Relaxed structures: monolayer BiOI on TiC(100)

The learned potential PET-MAD placed the sheet on the contact. DFT then relaxed the sheet and the contact's outer planes.

The sheet on a slab of the contact (Bi10C40I10O10Ti40), relaxed in r2SCAN+rVV10:
110
Lattice="3.9845 7.9689 0 -7.9689 3.9845 0 0 0 32.0241" pbc="T T F"
C -1.992 0.996 6.987
C 0.996 1.992 6.987
C -5.977 2.988 6.987
C -2.988 3.985 6.987
C 0 4.981 6.987
C 2.988 5.977 6.987
C -3.985 6.973 6.987
C -0.996 7.969 6.987
Ti 0 0 7.071
Ti -3.985 1.992 7.071
Ti -0.996 2.988 7.071
Ti 1.992 3.984 7.071
Ti -4.981 4.981 7.071
Ti -1.992 5.977 7.071
Ti 0.996 6.973 7.071
Ti -2.988 8.965 7.071
C 0 0 9.112
Ti -1.992 0.996 9.132
C -3.985 1.992 9.112
Ti 0.996 1.992 9.132
Ti -5.977 2.988 9.132
C -0.996 2.988 9.112
Ti -2.988 3.985 9.132
C 1.992 3.984 9.112
C -4.981 4.981 9.112
Ti 0 4.981 9.132
C -1.992 5.977 9.112
Ti 2.988 5.977 9.132
Ti -3.985 6.973 9.132
C 0.996 6.973 9.112
Ti -0.996 7.969 9.132
C -2.988 8.965 9.112
Ti 0 0 11.256
C -1.992 0.996 11.255
Ti -3.985 1.992 11.256
C 0.996 1.992 11.255
C -5.977 2.988 11.255
Ti -0.996 2.988 11.256
C -2.988 3.985 11.255
Ti 1.992 3.984 11.256
Ti -4.981 4.981 11.256
C 0 4.981 11.255
Ti -1.992 5.977 11.256
C 2.988 5.977 11.255
C -3.985 6.973 11.255
Ti 0.996 6.973 11.256
C -0.996 7.969 11.255
Ti -2.988 8.965 11.256
C 0 0 13.4
Ti -1.992 0.996 13.381
C -3.985 1.992 13.4
Ti 0.996 1.992 13.381
Ti -5.977 2.988 13.381
C -0.996 2.988 13.4
Ti -2.988 3.985 13.381
C 1.992 3.984 13.4
C -4.981 4.981 13.4
Ti 0 4.981 13.381
C -1.992 5.977 13.4
Ti 2.988 5.977 13.381
Ti -3.985 6.973 13.381
C 0.996 6.973 13.4
Ti -0.996 7.969 13.381
C -2.988 8.965 13.4
Ti 0.001 0 15.442
Ti -3.985 1.993 15.431
Ti -1.001 2.986 15.445
Ti -4.978 4.976 15.444
Ti -1.992 5.976 15.441
Ti 0.994 6.978 15.448
Ti -2.984 8.966 15.446
C -1.99 1.01 15.512
C 0.987 1.989 15.527
C -3.003 3.986 15.51
Ti 1.992 3.984 15.467
C -0.004 4.989 15.528
C -3.984 6.964 15.527
C -0.982 7.968 15.513
C -4.972 9.963 15.529
C -1.992 10.943 15.511
I -2.033 3.926 18.924
I -6.038 3.987 18.924
I 1.919 3.952 18.879
I 1.884 7.897 18.919
I -2.106 7.958 18.919
Bi -0.074 1.965 20.781
Bi -4.07 5.949 20.78
Bi -0.072 5.939 20.779
Bi -4.069 9.92 20.779
Bi -0.08 9.926 20.785
O -2.073 1.954 21.997
O -0.07 3.947 21.996
O -4.061 3.95 21.997
O -2.072 5.944 21.998
O 1.909 5.935 21.996
O -6.053 5.952 21.997
O -4.072 7.938 21.996
O -0.083 7.935 21.997
O 3.904 7.935 21.998
O -2.072 9.93 21.998
Bi -6.059 3.946 23.218
Bi -2.077 3.954 23.218
Bi 1.912 3.951 23.228
Bi -2.068 7.931 23.219
Bi 1.917 7.939 23.219
I -0.083 1.956 25.073
I -4.062 5.94 25.073
I -0.083 5.945 25.073
I -4.062 9.931 25.073
I -0.08 9.928 25.07

The sheet on a slab of the contact (Bi10C48I10O10Ti48), relaxed in r2SCAN+rVV10:
126
Lattice="3.9845 7.9689 0 -7.9689 3.9845 0 0 0 34.1674" pbc="T T F"
C 0 0 6.992
C -3.985 1.992 6.992
C -0.996 2.988 6.992
C 1.992 3.984 6.992
C -4.981 4.981 6.992
C -1.992 5.977 6.992
C 0.996 6.973 6.992
C -2.988 8.965 6.992
Ti -1.992 0.996 7.088
Ti 0.996 1.992 7.088
Ti -5.977 2.988 7.088
Ti -2.988 3.985 7.088
Ti 0 4.981 7.088
Ti 2.988 5.977 7.088
Ti -3.985 6.973 7.088
Ti -0.996 7.969 7.088
Ti 0 0 9.149
C -1.992 0.996 9.127
Ti -3.985 1.992 9.149
C 0.996 1.992 9.127
C -5.977 2.988 9.127
Ti -0.996 2.988 9.149
C -2.988 3.985 9.127
Ti 1.992 3.984 9.149
Ti -4.981 4.981 9.149
C 0 4.981 9.127
Ti -1.992 5.977 9.149
C 2.988 5.977 9.127
C -3.985 6.973 9.127
Ti 0.996 6.973 9.149
C -0.996 7.969 9.127
Ti -2.988 8.965 9.149
C 0 0 11.259
Ti -1.992 0.996 11.273
C -3.985 1.992 11.259
Ti 0.996 1.992 11.273
Ti -5.977 2.988 11.273
C -0.996 2.988 11.259
Ti -2.988 3.985 11.273
C 1.992 3.984 11.259
C -4.981 4.981 11.259
Ti 0 4.981 11.273
C -1.992 5.977 11.259
Ti 2.988 5.977 11.273
Ti -3.985 6.973 11.273
C 0.996 6.973 11.259
Ti -0.996 7.969 11.273
C -2.988 8.965 11.259
Ti 0 0 13.397
C -1.992 0.996 13.409
Ti -3.985 1.992 13.397
C 0.996 1.992 13.409
C -5.977 2.988 13.409
Ti -0.996 2.988 13.397
C -2.988 3.985 13.409
Ti 1.992 3.984 13.397
Ti -4.981 4.981 13.397
C 0 4.981 13.409
Ti -1.992 5.977 13.397
C 2.988 5.977 13.409
C -3.985 6.973 13.409
Ti 0.996 6.973 13.397
C -0.996 7.969 13.409
Ti -2.988 8.965 13.397
C 0 0 15.542
Ti -1.992 0.996 15.521
C -3.985 1.992 15.542
Ti 0.996 1.992 15.521
Ti -5.977 2.988 15.521
C -0.996 2.988 15.542
Ti -2.988 3.985 15.521
C 1.992 3.984 15.542
C -4.981 4.981 15.542
Ti 0 4.981 15.521
C -1.992 5.977 15.542
Ti 2.988 5.977 15.521
Ti -3.985 6.973 15.521
C 0.996 6.973 15.542
Ti -0.996 7.969 15.521
C -2.988 8.965 15.542
Ti 0.001 0 17.582
Ti -3.985 1.993 17.571
Ti -1.001 2.987 17.585
Ti 1.991 3.984 17.607
Ti -4.979 4.976 17.584
Ti -1.992 5.976 17.582
Ti 0.995 6.978 17.588
Ti -2.984 8.965 17.587
C -1.99 1.009 17.664
C 0.988 1.989 17.679
C -3.001 3.985 17.663
C -0.004 4.988 17.681
C -3.983 6.964 17.68
C -0.983 7.969 17.665
C -4.973 9.963 17.681
C -1.991 10.944 17.663
I 1.909 3.957 21.023
I -2.045 3.934 21.069
I -6.05 3.992 21.068
I 1.872 7.904 21.062
I -2.117 7.966 21.062
Bi -0.085 1.97 22.923
Bi -0.083 5.945 22.922
Bi -4.081 5.955 22.923
Bi -4.08 9.926 22.921
Bi -0.091 9.932 22.927
O -2.084 1.96 24.14
O -4.073 3.956 24.14
O -0.081 3.953 24.139
O -2.083 5.95 24.141
O 1.898 5.941 24.139
O -6.064 5.957 24.139
O -4.082 7.944 24.139
O -0.094 7.941 24.14
O 3.893 7.941 24.141
O -2.083 9.935 24.14
Bi -6.07 3.951 25.36
Bi -2.088 3.96 25.36
Bi 1.901 3.956 25.371
Bi -2.079 7.937 25.361
Bi 1.906 7.945 25.361
I -0.093 1.961 27.215
I -4.072 5.945 27.216
I -0.094 5.95 27.216
I -4.073 9.936 27.216
I -0.091 9.934 27.212
